Relaxed structures from a DFT study of CH3CHCH adsorbed on Si/Ti-terminated C54-TiSi2(131) (axes a < b < c)

They can include metastable forms and reference structures, such as a clean host or a free molecule. Learned potentials proposed many of the starting structures, and made any amorphous part.

A slab (C3H5Si48Ti24), relaxed in rev-vdW-DF2 with the first 36 atoms held:
80
Lattice="11.2998 0 0 -0.3276 9.7828 0 0 0 25" pbc="T T F"
Ti 2.534 0.134 6.02
Si -0.004 1.211 6
Si 8.731 2.317 6.04
Ti 6.192 3.394 6.02
Si 3.653 4.472 6
Si 1.088 5.578 6.04
Ti 9.849 6.655 6.02
Si 7.311 7.733 6
Si 4.746 8.839 6.04
Si 6.667 0.95 6.575
Si 4.103 2.057 6.615
Ti 1.564 3.134 6.596
Si 10.325 4.211 6.575
Si 7.76 5.317 6.615
Ti 5.221 6.395 6.596
Si 2.682 7.472 6.575
Si 0.117 8.578 6.615
Ti 8.879 9.656 6.596
Si 4.083 0.167 8.302
Si 1.518 1.274 8.342
Ti 10.279 2.351 8.322
Si 7.74 3.428 8.302
Si 5.175 4.535 8.342
Ti 2.636 5.612 8.322
Si 0.098 6.689 8.302
Si 8.832 7.796 8.342
Ti 6.294 8.873 8.322
Si 8.189 1.013 8.918
Ti 5.651 2.09 8.898
Si 3.112 3.168 8.878
Si 0.547 4.274 8.918
Ti 9.308 5.351 8.898
Si 6.769 6.428 8.878
Si 4.204 7.535 8.918
Ti 1.666 8.612 8.898
Si 10.427 9.69 8.878
Si 0.513 2.381 10.614
Si 4.17 5.656 10.623
Si 7.832 8.911 10.619
Si 5.6 0.249 10.663
Ti 3.037 1.321 10.657
Si 9.26 3.521 10.68
Ti 6.704 4.59 10.677
Si 1.617 6.776 10.681
Ti 10.363 7.845 10.677
Ti 9.719 1.039 11.242
Si 7.203 2.15 11.183
Ti 2.083 4.301 11.215
Si 10.887 5.408 11.179
Ti 5.743 7.565 11.22
Si 3.24 8.666 11.183
Si 0.948 -0.001 11.29
Si 4.589 3.265 11.257
Si 8.262 6.521 11.29
Si 4.627 1.285 12.837
Ti 7.135 0.309 12.924
Ti 10.83 3.553 12.879
Si 8.329 4.534 12.942
Ti 3.158 6.801 12.895
Si 0.7 7.793 12.906
Si 1.997 2.46 12.97
Si 5.633 5.725 12.957
Si 9.329 8.957 12.958
Si 0.029 1.041 13.503
Si 8.88 2.131 13.472
Ti 6.181 3.211 13.533
Si 3.624 4.3 13.471
Si 1.113 5.378 13.542
Ti 9.872 6.509 13.451
Si 7.306 7.551 13.487
Si 4.736 8.663 13.505
Ti 2.226 9.771 13.45
C 7.517 1.662 14.668
H 7.219 0.594 14.912
C 6.939 2.613 15.563
H 7.548 3.478 15.861
H 5.208 1.426 16.12
C 5.882 2.183 16.553
H 5.268 3.034 16.883
H 6.339 1.736 17.456

A slab (C3H5Si48Ti24), relaxed in rev-vdW-DF2 with the first 36 atoms held:
80
Lattice="11.2998 0 0 -0.3276 9.7828 0 0 0 25" pbc="T T F"
Ti 2.534 0.134 6.02
Si -0.004 1.211 6
Si 8.731 2.317 6.04
Ti 6.192 3.394 6.02
Si 3.653 4.472 6
Si 1.088 5.578 6.04
Ti 9.849 6.655 6.02
Si 7.311 7.733 6
Si 4.746 8.839 6.04
Si 6.667 0.95 6.575
Si 4.103 2.057 6.615
Ti 1.564 3.134 6.596
Si 10.325 4.211 6.575
Si 7.76 5.317 6.615
Ti 5.221 6.395 6.596
Si 2.682 7.472 6.575
Si 0.117 8.578 6.615
Ti 8.879 9.656 6.596
Si 4.083 0.167 8.302
Si 1.518 1.274 8.342
Ti 10.279 2.351 8.322
Si 7.74 3.428 8.302
Si 5.175 4.535 8.342
Ti 2.636 5.612 8.322
Si 0.098 6.689 8.302
Si 8.832 7.796 8.342
Ti 6.294 8.873 8.322
Si 8.189 1.013 8.918
Ti 5.651 2.09 8.898
Si 3.112 3.168 8.878
Si 0.547 4.274 8.918
Ti 9.308 5.351 8.898
Si 6.769 6.428 8.878
Si 4.204 7.535 8.918
Ti 1.666 8.612 8.898
Si 10.427 9.69 8.878
Si 0.515 2.381 10.612
Si 4.173 5.653 10.626
Si 7.826 8.906 10.62
Si 5.596 0.248 10.668
Ti 3.037 1.326 10.658
Si 9.256 3.523 10.684
Ti 6.705 4.592 10.679
Si 1.618 6.777 10.677
Ti 10.359 7.85 10.679
Ti 9.725 1.032 11.215
Si 7.203 2.147 11.178
Ti 2.078 4.302 11.194
Si 10.885 5.414 11.17
Ti 5.739 7.563 11.241
Si 3.235 8.671 11.18
Si 0.95 0.001 11.288
Si 4.598 3.262 11.269
Si 8.262 6.514 11.302
Si 4.616 1.29 12.851
Ti 10.841 3.566 12.864
Ti 3.166 6.808 12.891
Si 0.703 7.793 12.901
Ti 7.134 0.331 12.959
Si 2.01 2.476 12.993
Si 8.333 4.516 12.972
Si 5.654 5.711 12.972
Si 9.332 8.964 12.951
Si 8.971 2.087 13.448
Si 3.581 4.328 13.449
Ti 9.873 6.511 13.45
Ti 2.22 9.771 13.448
Si 0.041 1.054 13.501
Si 1.124 5.38 13.533
Si 7.316 7.555 13.49
Si 4.718 8.688 13.511
Ti 6.174 3.194 13.564
C 7.587 1.682 14.628
H 7.276 0.633 14.948
H 4.955 2.801 15.271
C 7.154 2.766 15.469
H 7.867 3.478 15.889
C 5.782 2.687 16.057
H 5.541 1.702 16.495
H 5.592 3.483 16.788

A slab (C3H5Si48Ti24), relaxed in rev-vdW-DF2 with the first 36 atoms held:
80
Lattice="11.2998 0 0 -0.3276 9.7828 0 0 0 25" pbc="T T F"
Ti 2.534 0.134 6.02
Si -0.004 1.211 6
Si 8.731 2.317 6.04
Ti 6.192 3.394 6.02
Si 3.653 4.472 6
Si 1.088 5.578 6.04
Ti 9.849 6.655 6.02
Si 7.311 7.733 6
Si 4.746 8.839 6.04
Si 6.667 0.95 6.575
Si 4.103 2.057 6.615
Ti 1.564 3.134 6.596
Si 10.325 4.211 6.575
Si 7.76 5.317 6.615
Ti 5.221 6.395 6.596
Si 2.682 7.472 6.575
Si 0.117 8.578 6.615
Ti 8.879 9.656 6.596
Si 4.083 0.167 8.302
Si 1.518 1.274 8.342
Ti 10.279 2.351 8.322
Si 7.74 3.428 8.302
Si 5.175 4.535 8.342
Ti 2.636 5.612 8.322
Si 0.098 6.689 8.302
Si 8.832 7.796 8.342
Ti 6.294 8.873 8.322
Si 8.189 1.013 8.918
Ti 5.651 2.09 8.898
Si 3.112 3.168 8.878
Si 0.547 4.274 8.918
Ti 9.308 5.351 8.898
Si 6.769 6.428 8.878
Si 4.204 7.535 8.918
Ti 1.666 8.612 8.898
Si 10.427 9.69 8.878
Si 0.513 2.397 10.629
Si 4.183 5.647 10.61
Si 7.825 8.9 10.614
Si 5.602 0.258 10.677
Ti 3.043 1.328 10.695
Si 9.259 3.516 10.681
Ti 6.71 4.58 10.669
Si 1.607 6.776 10.665
Ti 10.352 7.843 10.658
Ti 9.726 1.04 11.216
Si 7.23 2.142 11.175
Ti 2.089 4.312 11.213
Si 10.881 5.407 11.183
Si 3.212 8.673 11.189
Si 0.927 -0.001 11.268
Si 4.607 3.271 11.285
Si 8.261 6.519 11.291
Ti 5.724 7.563 11.275
Ti 7.168 0.282 12.88
Si 4.69 1.262 12.892
Ti 10.794 3.544 12.892
Si 8.338 4.529 12.908
Ti 3.162 6.792 12.88
Si 0.646 7.81 12.852
Si 1.947 2.481 12.963
Si 5.667 5.671 12.951
Si 9.309 8.979 12.961
Ti 6.216 3.235 13.446
Ti 9.868 6.506 13.45
Si 11.247 1.055 13.493
Si 8.752 2.114 13.535
Si 3.644 4.272 13.507
Si 1.087 5.394 13.512
Si 7.353 7.552 13.498
Si 4.854 8.686 13.525
Ti 2.197 9.753 13.548
C 3.493 8.131 14.679
H 3.295 7.031 14.866
H 2.937 1.303 15.04
C 2.688 8.912 15.55
C 3.252 0.557 15.873
H 4.314 0.815 16.021
H 1.895 8.393 16.097
H 2.647 0.886 16.728

A slab (C3H5Si48Ti24), relaxed in rev-vdW-DF2 with the first 36 atoms held:
80
Lattice="11.2998 0 0 -0.3276 9.7828 0 0 0 25" pbc="T T F"
Ti 2.534 0.134 6.02
Si -0.004 1.211 6
Si 8.731 2.317 6.04
Ti 6.192 3.394 6.02
Si 3.653 4.472 6
Si 1.088 5.578 6.04
Ti 9.849 6.655 6.02
Si 7.311 7.733 6
Si 4.746 8.839 6.04
Si 6.667 0.95 6.575
Si 4.103 2.057 6.615
Ti 1.564 3.134 6.596
Si 10.325 4.211 6.575
Si 7.76 5.317 6.615
Ti 5.221 6.395 6.596
Si 2.682 7.472 6.575
Si 0.117 8.578 6.615
Ti 8.879 9.656 6.596
Si 4.083 0.167 8.302
Si 1.518 1.274 8.342
Ti 10.279 2.351 8.322
Si 7.74 3.428 8.302
Si 5.175 4.535 8.342
Ti 2.636 5.612 8.322
Si 0.098 6.689 8.302
Si 8.832 7.796 8.342
Ti 6.294 8.873 8.322
Si 8.189 1.013 8.918
Ti 5.651 2.09 8.898
Si 3.112 3.168 8.878
Si 0.547 4.274 8.918
Ti 9.308 5.351 8.898
Si 6.769 6.428 8.878
Si 4.204 7.535 8.918
Ti 1.666 8.612 8.898
Si 10.427 9.69 8.878
Si 0.518 2.389 10.618
Si 4.171 5.641 10.612
Si 7.827 8.917 10.624
Si 5.601 0.255 10.682
Ti 3.047 1.324 10.677
Si 9.254 3.508 10.662
Ti 6.694 4.582 10.657
Si 1.617 6.78 10.68
Ti 10.361 7.851 10.674
Ti 9.728 1.042 11.222
Si 7.223 2.143 11.184
Ti 2.077 4.299 11.247
Si 10.859 5.412 11.181
Ti 5.74 7.562 11.216
Si 3.243 8.67 11.178
Si 0.946 -0.001 11.29
Si 4.606 3.26 11.292
Si 8.245 6.527 11.258
Si 8.282 4.546 12.836
Ti 7.144 0.277 12.895
Si 4.684 1.27 12.908
Ti 10.793 3.576 12.926
Ti 3.189 6.812 12.875
Si 0.683 7.789 12.929
Si 2.015 2.433 12.958
Si 5.654 5.721 12.971
Si 9.293 8.981 12.957
Si -0.007 1.025 13.484
Si 8.719 2.142 13.505
Ti 6.211 3.247 13.453
Si 3.693 4.301 13.506
Si 1.252 5.387 13.492
Ti 9.838 6.461 13.545
Si 7.281 7.558 13.471
Si 4.769 8.639 13.543
Ti 2.226 9.768 13.451
C -0.125 4.912 14.665
H 10.88 3.831 14.879
C 10.566 5.853 15.561
H 0.966 7.171 15.868
H 9.676 5.455 16.08
C 0.024 6.891 16.363
H 10.735 7.809 16.518
H 0.278 6.493 17.363

A slab (C3H5Si48Ti24), relaxed in rev-vdW-DF2 with the first 36 atoms held:
80
Lattice="11.2998 0 0 -0.3276 9.7828 0 0 0 25" pbc="T T F"
Ti 2.534 0.134 6.02
Si -0.004 1.211 6
Si 8.731 2.317 6.04
Ti 6.192 3.394 6.02
Si 3.653 4.472 6
Si 1.088 5.578 6.04
Ti 9.849 6.655 6.02
Si 7.311 7.733 6
Si 4.746 8.839 6.04
Si 6.667 0.95 6.575
Si 4.103 2.057 6.615
Ti 1.564 3.134 6.596
Si 10.325 4.211 6.575
Si 7.76 5.317 6.615
Ti 5.221 6.395 6.596
Si 2.682 7.472 6.575
Si 0.117 8.578 6.615
Ti 8.879 9.656 6.596
Si 4.083 0.167 8.302
Si 1.518 1.274 8.342
Ti 10.279 2.351 8.322
Si 7.74 3.428 8.302
Si 5.175 4.535 8.342
Ti 2.636 5.612 8.322
Si 0.098 6.689 8.302
Si 8.832 7.796 8.342
Ti 6.294 8.873 8.322
Si 8.189 1.013 8.918
Ti 5.651 2.09 8.898
Si 3.112 3.168 8.878
Si 0.547 4.274 8.918
Ti 9.308 5.351 8.898
Si 6.769 6.428 8.878
Si 4.204 7.535 8.918
Ti 1.666 8.612 8.898
Si 10.427 9.69 8.878
Si 5.635 0.232 10.63
Si 0.5 2.396 10.576
Si 4.17 5.647 10.62
Si 7.834 8.906 10.613
Ti 3.043 1.315 10.691
Si 9.259 3.526 10.686
Ti 6.7 4.598 10.686
Si 1.605 6.788 10.695
Ti 10.356 7.842 10.662
Ti 9.727 1.05 11.216
Si 7.227 2.149 11.163
Si 10.882 5.417 11.192
Ti 5.741 7.566 11.232
Si 3.255 8.668 11.161
Si 0.599 9.776 11.241
Ti 2.088 4.295 11.287
Si 8.265 6.529 11.287
Si 4.601 3.254 11.364
Ti 7.147 0.286 12.879
Si 1.884 2.381 12.9
Ti 10.819 3.532 12.883
Si 8.368 4.556 12.913
Ti 3.138 6.864 12.896
Si 0.677 7.839 12.93
Si 9.296 8.976 12.94
Si 4.744 1.288 12.976
Si 5.69 5.748 13.036
Ti 2.57 0.047 13.367
Ti 6.289 3.28 13.439
Si 3.658 4.458 13.447
Si 11.219 1.042 13.502
Si 8.738 2.148 13.502
Si 1.031 5.462 13.521
Ti 9.861 6.538 13.467
Si 7.281 7.606 13.525
Si 4.788 8.644 13.546
C 3.323 1.864 14.318
C 3.623 3.219 14.957
H 3.091 1.109 15.135
H 5.732 2.682 15.445
H 2.746 3.536 15.558
C 4.855 3.238 15.871
H 5.157 4.26 16.148
H 4.673 2.669 16.799
